Relaxed crystal structures

PbPdF6 (R-3m), relaxed in r2SCAN:
{"group": "R-3m", "cell": {"a": 7.287, "c": 6.985}, "sites": [["Pb", "3a", 0, 0, 0], ["Pd", "3b", 0, 0, 0.5], ["F", "18h", 0.1186, 0.8814, 0.671]]}

BiCuF6 (R-3m), relaxed in r2SCAN:
{"group": "R-3m", "cell": {"a": 6.91, "c": 6.681}, "sites": [["Bi", "3a", 0, 0, 0], ["Cu", "3b", 0, 0, 0.5], ["F", "18h", 0.1207, 0.8793, 0.6775]]}

TlBiF6 (P-6m2), relaxed in r2SCAN:
{"group": "P-6m2", "cell": {"a": 4.047, "c": 6.93}, "sites": [["Tl", "1c", "1/3", "2/3", 0], ["Bi", "1f", "2/3", "1/3", 0.5], ["F", "1a", 0, 0, 0], ["F", "1b", 0, 0, 0.5], ["F", "2h", "1/3", "2/3", 0.3175], ["F", "2i", "2/3", "1/3", 0.1719]]}

TlBiF6 (Amm2), relaxed in r2SCAN:
{"group": "Amm2", "cell": {"a": 7.032, "b": 3.65, "c": 7.886}, "sites": [["Tl", "2a", 0, 0, 0], ["Bi", "2b", 0.5, 0, 0.4979], ["F", "2a", 0, 0, 0.3013], ["F", "2b", 0.5, 0, 0.2044], ["F", "4c", 0.1776, 0, 0.5923], ["F", "4c", 0.3092, 0, 0.9038]]}

TlBiF6 (P-6), relaxed in r2SCAN:
{"group": "P-6", "cell": {"a": 5.96, "c": 3.658}, "sites": [["Tl", "1c", "1/3", "2/3", 0], ["Bi", "1f", "2/3", "1/3", 0.5], ["F", "3j", 0.3992, 0.3256, 0], ["F", "3k", 0.5965, 0.6894, 0.5]]}

TlPbF6 (Amm2), relaxed in r2SCAN:
{"group": "Amm2", "cell": {"a": 6.995, "b": 3.589, "c": 7.925}, "sites": [["Tl", "2a", 0, 0, 0], ["Pb", "2b", 0.5, 0, 0.4993], ["F", "2a", 0, 0, 0.3068], ["F", "2b", 0.5, 0, 0.1955], ["F", "4c", 0.1806, 0, 0.5965], ["F", "4c", 0.313, 0, 0.9038]]}

PbHgF6 (Amm2), relaxed in r2SCAN:
{"group": "Amm2", "cell": {"a": 7.003, "b": 3.597, "c": 7.806}, "sites": [["Hg", "2a", 0, 0, 0], ["Pb", "2b", 0.5, 0, 0.4838], ["F", "2a", 0, 0, 0.3018], ["F", "2b", 0.5, 0, 0.1991], ["F", "4c", 0.2274, 0, 0.594], ["F", "4c", 0.3325, 0, 0.8997]]}
